Relaxed structures from a DFT study of these cases:
- tricarbonyl(trimethylenemethane)ruthenium adsorbed on a full inhibitor layer of C6H6 (bound by C6H6 → C6H6*; 2.5 per nm²) on bare Ru(0001)
- the reaction Ru(tmm)(CO)3 → C7H5O3Ru* + H* (by C-H scission; Ru(tmm)(CO)3 = tricarbonyl(trimethylenemethane)ruthenium) at a full inhibitor layer of C6H6 (bound by C6H6 → C6H6*; 2.5 per nm²) on bare Ru(0001)
- the reaction Ru(tmm)(CO)3 → Ru(tmm)(CO)2* + CO* (Ru(tmm)(CO)3 = tricarbonyl(trimethylenemethane)ruthenium) at a full inhibitor layer of C6H6 (bound by C6H6 → C6H6*; 2.5 per nm²) on bare Ru(0001)
- tricarbonyl(trimethylenemethane)ruthenium adsorbed on a full inhibitor layer of C6H6 (bound by C6H6 → C6H6*; 2.5 per nm²), less one molecule per cell, on bare Ru(0001)
- the reaction Ru(tmm)(CO)3 → Ru(tmm)(CO)2* + CO* (Ru(tmm)(CO)3 = tricarbonyl(trimethylenemethane)ruthenium) at a full inhibitor layer of C6H6 (bound by C6H6 → C6H6*; 2.5 per nm²), less one molecule per cell, on bare Ru(0001)

They can include metastable forms and reference structures, such as a clean host or a free molecule. Learned potentials proposed many of the starting structures, and made any amorphous part.

A slab (C25H24O3Ru101), relaxed in r2SCAN+rVV10 with the first 50 atoms held:
153
Lattice="13.485 0 0 -6.7425 11.6784 0 0 0 25" pbc="T T F"
Ru 0 1.557 6
Ru 2.697 1.557 6
Ru 5.394 1.557 6
Ru 8.091 1.557 6
Ru 10.788 1.557 6
Ru -1.349 3.893 6
Ru 1.348 3.893 6
Ru 4.045 3.893 6
Ru 6.742 3.893 6
Ru 9.439 3.893 6
Ru -2.697 6.229 6
Ru 0 6.229 6
Ru 2.697 6.229 6
Ru 5.394 6.229 6
Ru 8.091 6.229 6
Ru -4.046 8.564 6
Ru -1.349 8.564 6
Ru 1.348 8.564 6
Ru 4.045 8.564 6
Ru 6.742 8.564 6
Ru -5.394 10.9 6
Ru -2.697 10.9 6
Ru 0 10.9 6
Ru 2.697 10.9 6
Ru 5.394 10.9 6
Ru 1.348 0.779 8.126
Ru 4.045 0.779 8.126
Ru 6.742 0.779 8.126
Ru 9.439 0.779 8.126
Ru 12.136 0.779 8.126
Ru 0 3.114 8.126
Ru 2.697 3.114 8.126
Ru 5.394 3.114 8.126
Ru 8.091 3.114 8.126
Ru 10.788 3.114 8.126
Ru -1.349 5.45 8.126
Ru 1.348 5.45 8.126
Ru 4.045 5.45 8.126
Ru 6.742 5.45 8.126
Ru 9.439 5.45 8.126
Ru -2.697 7.786 8.126
Ru 0 7.786 8.126
Ru 2.697 7.786 8.126
Ru 5.394 7.786 8.126
Ru 8.091 7.786 8.126
Ru -4.046 10.121 8.126
Ru -1.349 10.121 8.126
Ru 1.348 10.121 8.126
Ru 4.045 10.121 8.126
Ru 6.742 10.121 8.126
Ru 2.694 1.556 10.246
Ru 10.791 1.557 10.247
Ru -1.342 3.891 10.224
Ru 6.744 3.893 10.192
Ru -2.702 6.232 10.25
Ru 0.01 6.221 10.246
Ru -1.357 8.558 10.244
Ru 1.348 8.574 10.246
Ru 4.043 8.572 10.223
Ru 6.743 8.569 10.244
Ru -2.702 10.893 10.224
Ru 0 1.557 10.27
Ru 5.405 1.552 10.253
Ru 8.092 1.573 10.258
Ru 1.346 3.897 10.262
Ru 4.06 3.885 10.257
Ru 9.44 3.901 10.253
Ru 2.699 6.22 10.251
Ru 5.386 6.224 10.254
Ru 8.078 6.22 10.257
Ru -4.036 8.566 10.264
Ru -5.39 10.9 10.272
Ru 0.008 10.905 10.251
Ru 2.697 10.895 10.264
Ru 5.399 10.896 10.271
Ru 1.337 0.751 12.299
Ru 4.042 0.764 12.309
Ru 6.759 0.754 12.287
Ru 9.426 0.786 12.299
Ru 12.17 0.777 12.298
Ru 2.718 3.122 12.299
Ru 10.806 3.113 12.314
Ru 1.339 5.444 12.307
Ru 4.021 5.448 12.287
Ru -1.359 5.487 12.346
Ru 9.452 5.474 12.285
Ru -2.693 7.795 12.309
Ru 0.002 7.785 12.262
Ru 5.387 7.798 12.31
Ru 8.093 7.763 12.298
Ru -1.302 10.113 12.348
Ru 1.363 10.112 12.31
Ru 6.732 10.147 12.299
Ru 0.052 3.083 12.373
Ru 5.391 3.093 12.385
Ru 8.118 3.113 12.392
Ru 6.731 5.466 12.386
Ru 2.674 7.749 12.352
Ru -4.09 10.091 12.372
Ru 4.051 10.176 12.37
C 8.001 2.265 14.122
C 4.706 3.623 14.114
C 7.52 5.8 14.119
C 4.006 0.39 14.434
C -1.078 2.517 14.418
C 11.155 3.244 14.439
C 0.201 4.621 14.386
C 3.774 7.359 14.449
C 5.066 8.015 14.432
C -2.844 9.188 14.388
C 5.085 9.462 14.419
C 2.621 9.55 14.39
C -4 11.364 14.417
C 0.181 3.187 14.511
C -2.272 4.688 14.453
C -1.026 5.382 14.488
C 2.562 8.108 14.495
C -4.067 9.939 14.509
C -1.563 9.855 14.49
C 3.885 10.232 14.509
C -1.523 11.28 14.451
H 1.85 0.25 14.697
O 8.494 1.339 14.735
H 12.376 1.461 14.698
O 3.649 3.652 14.714
Ru 6.74 3.898 14.651
H 1.137 5.121 14.66
O 8.073 6.698 14.722
H -2.893 8.129 14.667
H 6.019 9.953 14.701
H 1.73 10.122 14.675
H 6.133 0.097 14.772
H 10.32 5.222 14.771
H 3.746 6.32 14.77
H 4.026 1.363 14.907
H 1.06 2.678 14.891
H 10.309 2.763 14.911
H -0.982 6.387 14.893
H 5.894 7.513 14.915
H 1.661 7.652 14.893
H -0.721 9.303 14.894
H -4.954 9.445 14.89
H 3.9 11.248 14.888
C 6.208 2.616 16.409
C 8.115 4.082 16.41
C 5.893 4.999 16.407
H 6.846 1.746 16.509
H 5.142 2.459 16.514
H 8.785 3.237 16.515
H 4.82 4.881 16.506
H 8.548 5.069 16.51
H 6.289 6.001 16.513
C 6.739 3.899 16.734

A slab (C25H24O3Ru101), relaxed in r2SCAN+rVV10 with the first 50 atoms held:
153
Lattice="13.485 0 0 -6.7425 11.6784 0 0 0 25" pbc="T T F"
Ru 0 1.557 6
Ru 2.697 1.557 6
Ru 5.394 1.557 6
Ru 8.091 1.557 6
Ru 10.788 1.557 6
Ru -1.349 3.893 6
Ru 1.348 3.893 6
Ru 4.045 3.893 6
Ru 6.742 3.893 6
Ru 9.439 3.893 6
Ru -2.697 6.229 6
Ru 0 6.229 6
Ru 2.697 6.229 6
Ru 5.394 6.229 6
Ru 8.091 6.229 6
Ru -4.046 8.564 6
Ru -1.349 8.564 6
Ru 1.348 8.564 6
Ru 4.045 8.564 6
Ru 6.742 8.564 6
Ru -5.394 10.9 6
Ru -2.697 10.9 6
Ru 0 10.9 6
Ru 2.697 10.9 6
Ru 5.394 10.9 6
Ru 1.348 0.779 8.126
Ru 4.045 0.779 8.126
Ru 6.742 0.779 8.126
Ru 9.439 0.779 8.126
Ru 12.136 0.779 8.126
Ru 0 3.114 8.126
Ru 2.697 3.114 8.126
Ru 5.394 3.114 8.126
Ru 8.091 3.114 8.126
Ru 10.788 3.114 8.126
Ru -1.349 5.45 8.126
Ru 1.348 5.45 8.126
Ru 4.045 5.45 8.126
Ru 6.742 5.45 8.126
Ru 9.439 5.45 8.126
Ru -2.697 7.786 8.126
Ru 0 7.786 8.126
Ru 2.697 7.786 8.126
Ru 5.394 7.786 8.126
Ru 8.091 7.786 8.126
Ru -4.046 10.121 8.126
Ru -1.349 10.121 8.126
Ru 1.348 10.121 8.126
Ru 4.045 10.121 8.126
Ru 6.742 10.121 8.126
Ru 2.695 1.554 10.247
Ru 5.405 1.552 10.237
Ru 10.794 1.564 10.245
Ru -1.346 3.895 10.22
Ru 4.058 3.904 10.249
Ru 6.746 3.866 10.209
Ru 5.386 6.246 10.228
Ru 8.112 6.234 10.23
Ru 1.344 8.57 10.229
Ru 4.051 8.565 10.23
Ru 6.741 8.568 10.239
Ru -2.693 10.894 10.219
Ru 0.014 10.905 10.239
Ru 2.686 10.903 10.235
Ru 0.004 1.559 10.261
Ru 8.094 1.566 10.282
Ru 1.35 3.895 10.263
Ru 9.428 3.891 10.271
Ru -2.697 6.23 10.253
Ru 0.01 6.223 10.251
Ru 2.714 6.214 10.267
Ru -4.035 8.57 10.268
Ru -1.357 8.559 10.25
Ru -5.379 10.903 10.27
Ru 5.41 10.903 10.256
Ru 1.341 0.763 12.301
Ru 4.063 0.773 12.299
Ru 9.461 0.771 12.332
Ru 12.171 0.771 12.291
Ru 0.031 3.095 12.346
Ru 2.707 3.106 12.316
Ru 5.415 3.1 12.333
Ru 10.794 3.12 12.338
Ru 1.332 5.448 12.291
Ru -1.348 5.488 12.338
Ru 6.765 5.481 12.28
Ru 9.435 5.461 12.289
Ru 2.674 7.737 12.337
Ru -2.702 7.79 12.306
Ru 0.003 7.797 12.266
Ru 5.338 7.824 12.335
Ru 8.087 7.765 12.307
Ru -1.304 10.12 12.342
Ru 1.396 10.075 12.333
Ru 4.08 10.183 12.329
Ru 6.736 10.16 12.283
Ru 6.755 0.767 12.361
Ru 8.052 3.138 12.441
Ru 4.073 5.452 12.389
Ru -4.067 10.094 12.371
C 8.102 1.54 13.736
C 4.196 3.979 13.849
C 7.138 6.101 14.135
C 4.054 0.461 14.429
C -1.273 2.497 14.428
O 3.181 3.496 14.427
C 0.045 4.58 14.385
C -2.426 4.683 14.44
C 4.678 8.2 14.418
C -2.941 9.275 14.382
C 2.134 9.746 14.413
C 4.652 9.657 14.447
C -3.981 11.503 14.395
C 0.004 3.147 14.487
C 10.984 3.244 14.478
C -1.166 5.363 14.48
C 3.37 7.55 14.473
C 2.156 8.289 14.472
C -1.624 9.878 14.476
C -4.123 10.082 14.506
C 3.44 10.401 14.457
C -1.514 11.3 14.464
Ru 6.157 4.431 14.56
O 7.77 7.049 14.577
H 1.893 0.438 14.654
H 12.171 1.441 14.703
H 0.992 5.062 14.652
H 10.166 5.237 14.734
H -3.04 8.219 14.655
H 6.156 0.068 14.809
H 4.116 1.459 14.837
H 3.345 6.524 14.826
H 1.254 7.784 14.817
H 5.558 10.164 14.777
H 3.46 11.427 14.814
O 8.283 1.341 14.919
H 0.869 2.626 14.878
H 10.105 2.775 14.902
H -1.113 6.363 14.899
H -0.817 9.286 14.895
H -5.039 9.642 14.884
H 5.47 7.728 14.992
H 1.34 10.255 14.962
H 6.352 2.036 16.08
H 8.274 3.439 16.113
C 5.719 2.912 16.155
C 7.644 4.316 16.201
H 4.656 2.762 16.299
H 8.13 5.264 16.404
C 5.447 5.274 16.48
C 6.289 4.13 16.614
H 4.38 5.151 16.627
H 5.854 6.255 16.696
